Relaxed structures: Pt(001) on HfO2(001) (tetragonal zirconia structure)

The metal film is strained to fit the substrate, and the learned potential PET-MAD placed it. DFT then relaxed the substrate's upper half and the film's two nearest planes, with the rest of the film rigid.

The substrate's slab alone (20 Hf and 40 O atoms), relaxed in r2SCAN+rVV10:
60
Lattice="3.5686 7.1372 0 -7.1372 3.5686 0 0 0 28.4927" pbc="T T F"
O -5.413 3.571 5.5
O -1.844 3.571 5.5
O 1.724 3.571 5.5
O -1.844 7.14 5.5
O 1.724 7.14 5.5
Hf -3.631 3.571 6.439
Hf -0.062 3.571 6.439
Hf -3.631 7.139 6.439
Hf -0.063 7.139 6.439
Hf 3.506 7.139 6.439
O -0.059 1.786 7.373
O -3.628 5.355 7.373
O -0.059 5.355 7.373
O -3.628 8.924 7.373
O -0.059 8.924 7.373
O -5.396 3.57 8.092
O -1.828 3.57 8.092
O 1.741 3.57 8.092
O -1.828 7.139 8.092
O 1.741 7.139 8.092
Hf -1.78 1.786 9.068
Hf -5.349 5.355 9.068
Hf -1.78 5.355 9.068
Hf 1.788 5.355 9.068
Hf -1.78 8.923 9.068
O -3.569 1.784 10.091
O 0 1.784 10.091
O -3.569 5.353 10.091
O 0 5.353 10.091
O -3.569 8.921 10.091
O -5.351 3.567 10.716
O -1.784 3.569 10.716
O 1.783 3.57 10.715
O -1.785 7.138 10.717
O 1.784 7.137 10.721
Hf -7.127 3.57 11.701
Hf -3.559 3.57 11.705
Hf 0.007 3.571 11.703
Hf -3.563 7.139 11.702
Hf 0.005 7.139 11.704
O -0.041 1.785 12.66
O -3.618 5.355 12.661
O -0.047 5.357 12.667
O -3.621 8.923 12.664
O -0.04 8.921 12.671
O -5.441 3.567 13.411
O -1.876 3.573 13.41
O 1.693 3.569 13.412
O -1.873 7.14 13.414
O 1.697 7.14 13.427
Hf -1.929 1.787 14.341
Hf -5.492 5.356 14.336
Hf -1.919 5.356 14.341
Hf 1.65 5.352 14.341
Hf -1.92 8.921 14.342
O -0.131 1.792 15.276
O -0.124 5.348 15.276
O -3.696 5.353 15.272
O -3.692 8.924 15.277
O -0.128 8.928 15.283

The substrate's slab alone (20 Hf and 40 O atoms), relaxed in r2SCAN+rVV10:
60
Lattice="3.5686 7.1372 0 -7.1372 3.5686 0 0 0 28.4927" pbc="T T F"
O -5.413 3.571 5.5
O -1.844 3.571 5.5
O 1.724 3.571 5.5
O -1.844 7.14 5.5
O 1.724 7.14 5.5
Hf -3.631 3.571 6.439
Hf -0.062 3.571 6.439
Hf -3.631 7.139 6.439
Hf -0.063 7.139 6.439
Hf 3.506 7.139 6.439
O -0.059 1.786 7.373
O -3.628 5.355 7.373
O -0.059 5.355 7.373
O -3.628 8.924 7.373
O -0.059 8.924 7.373
O -5.396 3.57 8.092
O -1.828 3.57 8.092
O 1.741 3.57 8.092
O -1.828 7.139 8.092
O 1.741 7.139 8.092
Hf -1.78 1.786 9.068
Hf -5.349 5.355 9.068
Hf -1.78 5.355 9.068
Hf 1.788 5.355 9.068
Hf -1.78 8.923 9.068
O -3.569 1.784 10.091
O 0 1.784 10.091
O -3.569 5.353 10.091
O 0 5.353 10.091
O -3.569 8.921 10.091
O -5.353 3.568 10.707
O -1.785 3.568 10.707
O 1.784 3.568 10.707
O -1.785 7.136 10.707
O 1.784 7.136 10.707
Hf -3.566 3.564 11.695
Hf 0.002 3.564 11.695
Hf -3.566 7.133 11.695
Hf 0.002 7.133 11.695
Hf -3.566 10.701 11.695
O -0.025 1.78 12.658
O -3.594 5.348 12.658
O -0.025 5.348 12.658
O -3.594 8.917 12.658
O -0.025 8.917 12.658
O -5.393 3.564 13.403
O -1.825 3.564 13.403
O 1.744 3.564 13.403
O -1.825 7.132 13.403
O 1.744 7.132 13.403
Hf -1.835 1.779 14.329
Hf -5.404 5.348 14.329
Hf -1.836 5.348 14.329
Hf 1.733 5.348 14.329
Hf -1.836 8.917 14.329
O -0.048 1.779 15.264
O -3.617 5.348 15.264
O -0.048 5.348 15.264
O -3.617 8.917 15.264
O -0.048 8.917 15.264

The strained film alone (32 Pt atoms), relaxed in r2SCAN+rVV10:
32
Lattice="3.5686 7.1372 0 -7.1372 3.5686 0 0 0 28.4927" pbc="T T F"
Pt -2.229 2.63 17.648
Pt 0.448 3.522 17.648
Pt -5.797 4.414 17.648
Pt -3.121 5.306 17.648
Pt -0.444 6.199 17.648
Pt 2.232 7.091 17.648
Pt -4.013 7.983 17.648
Pt -1.336 8.875 17.648
Pt -0.444 1.74 19.506
Pt -4.012 3.524 19.506
Pt -1.336 4.416 19.506
Pt 1.341 5.308 19.506
Pt -4.904 6.201 19.506
Pt -2.228 7.093 19.506
Pt 0.449 7.985 19.506
Pt -3.12 9.769 19.506
Pt -2.226 2.635 21.38
Pt 0.45 3.527 21.38
Pt -5.795 4.419 21.38
Pt -3.118 5.312 21.38
Pt -0.442 6.204 21.38
Pt 2.235 7.096 21.38
Pt -4.01 7.988 21.38
Pt -1.334 8.88 21.38
Pt -0.442 1.743 23.343
Pt -4.01 3.527 23.343
Pt -1.334 4.42 23.343
Pt 1.343 5.312 23.343
Pt -4.902 6.204 23.343
Pt -2.226 7.096 23.343
Pt 0.45 7.988 23.343
Pt -3.118 9.772 23.343
